Relaxed structures from a DFT study of interstitial H next to interstitial H in Si (Fd-3m)

They can include metastable forms, forms that only their symmetry keeps from distorting, and reference structures, such as a clean host or a free molecule. Many lattices were held, and may come from another functional. Learned potentials proposed many of the starting structures, and made any amorphous part.

A supercell with the defect (2 H and 216 Si atoms), relaxed in r2SCAN:
218
Lattice="16.3327 0 0 0 0 16.3327 0 -16.3327 0" pbc="T T T"
Si 0.681 -15.653 0.682
Si 11.569 -15.652 0.68
Si 6.125 -15.647 0.675
Si 3.402 -12.929 0.679
Si 8.847 -12.93 0.68
Si 14.291 -12.931 0.68
Si 0.68 -10.209 0.68
Si 6.125 -10.21 0.679
Si 11.568 -10.208 0.68
Si 3.402 -7.492 0.674
Si 8.846 -7.486 0.681
Si 14.29 -7.487 0.68
Si 0.674 -4.765 0.674
Si 6.126 -4.765 0.672
Si 11.569 -4.764 0.68
Si 3.401 -2.041 0.672
Si 8.852 -2.042 0.674
Si 14.29 -2.042 0.68
Si 4.765 -14.288 2.039
Si 10.212 -14.287 2.041
Si 15.652 -14.291 2.041
Si 2.041 -11.569 2.041
Si 7.487 -11.568 2.041
Si 12.93 -11.569 2.041
Si 4.763 -8.85 2.039
Si 15.649 -8.85 2.041
Si 10.208 -8.847 2.041
Si 2.025 -6.14 2.024
Si 7.483 -6.125 2.041
Si 12.93 -6.125 2.041
Si 4.764 -3.403 2.021
Si 10.21 -3.402 2.039
Si 15.651 -3.403 2.039
Si 2.045 -0.68 2.041
Si 7.502 -0.665 2.026
Si 12.93 -0.68 2.041
Si 14.29 -15.651 3.403
Si 3.401 -15.644 3.402
Si 8.852 -15.646 3.402
Si 0.678 -12.929 3.403
Si 6.125 -12.929 3.402
Si 11.571 -12.929 3.403
Si 3.402 -10.21 3.402
Si 8.849 -10.21 3.403
Si 14.289 -10.21 3.403
Si 0.675 -7.492 3.402
Si 6.125 -7.495 3.402
Si 11.57 -7.487 3.402
Si 3.387 -4.789 3.378
Si 8.851 -4.768 3.4
Si 14.291 -4.764 3.403
Si 0.675 -2.038 3.399
Si 6.141 -2.017 3.378
Si 11.569 -2.042 3.403
H 4.379 -3.373 4.739
Si 2.039 -14.287 4.764
Si 7.489 -14.287 4.763
Si 12.93 -14.29 4.763
Si 4.764 -11.569 4.764
Si 10.21 -11.569 4.763
Si 15.65 -11.569 4.763
Si 2.039 -8.85 4.763
Si 7.489 -8.851 4.764
Si 12.93 -8.848 4.763
Si 4.764 -6.145 4.764
Si 10.21 -6.127 4.764
Si 15.651 -6.127 4.763
Si 2.024 -3.403 4.764
H 5.143 -3.431 4.784
Si 7.504 -3.402 4.764
Si 12.93 -3.402 4.763
Si 4.764 -0.66 4.764
Si 10.21 -0.678 4.763
Si 15.65 -0.678 4.764
Si 11.57 -15.652 6.125
Si 0.674 -15.646 6.125
Si 6.125 -15.643 6.126
Si 3.402 -12.929 6.126
Si 8.849 -12.929 6.125
Si 14.289 -12.929 6.125
Si 0.678 -10.21 6.125
Si 6.125 -10.21 6.126
Si 11.571 -10.21 6.125
Si 3.401 -7.495 6.126
Si 8.853 -7.493 6.125
Si 14.29 -7.487 6.125
Si 0.675 -4.768 6.129
Si 11.569 -4.764 6.125
Si 3.387 -2.017 6.15
Si 8.852 -2.039 6.129
Si 14.291 -2.042 6.125
Si 6.142 -4.79 6.151
Si 4.763 -14.287 7.488
Si 10.208 -14.291 7.486
Si 15.648 -14.287 7.486
Si 2.041 -11.568 7.486
Si 7.487 -11.569 7.486
Si 12.93 -11.569 7.486
Si 4.765 -8.85 7.488
Si 10.212 -8.851 7.487
Si 15.652 -8.846 7.486
Si 2.045 -6.125 7.486
Si 7.505 -6.142 7.503
Si 12.93 -6.125 7.486
Si 4.764 -3.402 7.506
Si 10.21 -3.403 7.488
Si 15.651 -3.402 7.488
Si 2.025 -0.663 7.502
Si 7.483 -0.68 7.486
Si 12.93 -0.68 7.486
Si 8.846 -15.653 8.847
Si 14.29 -15.652 8.848
Si 0.68 -12.929 8.848
Si 6.125 -12.929 8.849
Si 11.569 -12.93 8.848
Si 3.402 -10.21 8.849
Si 8.847 -10.209 8.848
Si 14.291 -10.208 8.848
Si 0.681 -7.486 8.847
Si 11.57 -7.487 8.848
Si 14.29 -4.764 8.848
Si 11.57 -2.041 8.848
Si 3.402 -15.646 8.853
Si 6.125 -7.492 8.853
Si 3.401 -4.765 8.856
Si 8.853 -4.764 8.854
Si 0.674 -2.041 8.854
Si 6.125 -2.041 8.856
Si 2.041 -14.287 10.211
Si 7.486 -14.291 10.208
Si 12.93 -14.29 10.208
Si 4.764 -11.569 10.21
Si 10.208 -11.569 10.208
Si 15.652 -11.568 10.208
Si 7.487 -8.851 10.211
Si 2.042 -8.847 10.208
Si 12.931 -8.847 10.208
Si 4.765 -6.127 10.211
Si 10.212 -6.126 10.212
Si 15.652 -6.125 10.207
Si 2.039 -3.402 10.211
Si 7.489 -3.403 10.211
Si 12.93 -3.402 10.209
Si 4.763 -0.678 10.211
Si 10.208 -0.68 10.208
Si 15.649 -0.68 10.211
Si 0.68 -15.652 11.57
Si 6.125 -15.651 11.571
Si 11.569 -15.652 11.569
Si 3.402 -12.929 11.571
Si 8.847 -12.93 11.569
Si 14.291 -12.93 11.569
Si 0.68 -10.208 11.569
Si 6.124 -10.21 11.571
Si 11.569 -10.208 11.569
Si 3.402 -7.488 11.571
Si 8.847 -7.487 11.57
Si 14.291 -7.487 11.569
Si 0.678 -4.764 11.571
Si 6.125 -4.765 11.571
Si 11.571 -4.764 11.571
Si 3.402 -2.041 11.571
Si 8.849 -2.042 11.571
Si 14.289 -2.042 11.571
Si 4.764 -14.289 12.93
Si 10.208 -14.291 12.93
Si 15.652 -14.291 12.93
Si 2.041 -11.569 12.93
Si 7.487 -11.569 12.93
Si 12.93 -11.569 12.93
Si 4.764 -8.849 12.93
Si 10.208 -8.847 12.93
Si 15.652 -8.847 12.929
Si 2.041 -6.125 12.929
Si 7.487 -6.125 12.93
Si 12.93 -6.126 12.93
Si 4.764 -3.402 12.93
Si 10.21 -3.402 12.93
Si 15.65 -3.402 12.93
Si 2.041 -0.68 12.93
Si 7.487 -0.68 12.929
Si 12.93 -0.68 12.93
Si 3.402 -15.651 14.29
Si 8.847 -15.652 14.291
Si 14.291 -15.652 14.292
Si 0.68 -12.93 14.291
Si 6.125 -12.929 14.29
Si 11.569 -12.93 14.291
Si 3.402 -10.21 14.29
Si 8.847 -10.208 14.292
Si 14.291 -10.208 14.291
Si 0.68 -7.487 14.29
Si 6.125 -7.488 14.29
Si 11.568 -7.487 14.292
Si 3.402 -4.765 14.29
Si 8.849 -4.764 14.29
Si 14.289 -4.764 14.29
Si 0.678 -2.042 14.29
Si 6.125 -2.041 14.29
Si 11.571 -2.042 14.29
Si 7.487 -14.288 15.649
Si 2.041 -8.851 15.648
Si 4.763 -6.127 15.648
Si 15.648 -6.126 15.648
Si 2.039 -3.403 15.648
Si 7.489 -3.402 15.648
Si 4.765 -0.678 15.649
Si 10.212 -0.68 15.648
Si 2.042 -14.291 15.652
Si 12.931 -14.291 15.652
Si 4.764 -11.569 15.65
Si 10.208 -11.569 15.652
Si 15.652 -11.569 15.652
Si 7.486 -8.847 15.652
Si 12.93 -8.847 15.652
Si 10.208 -6.125 15.652
Si 12.93 -3.402 15.651
Si 15.652 -0.68 15.652
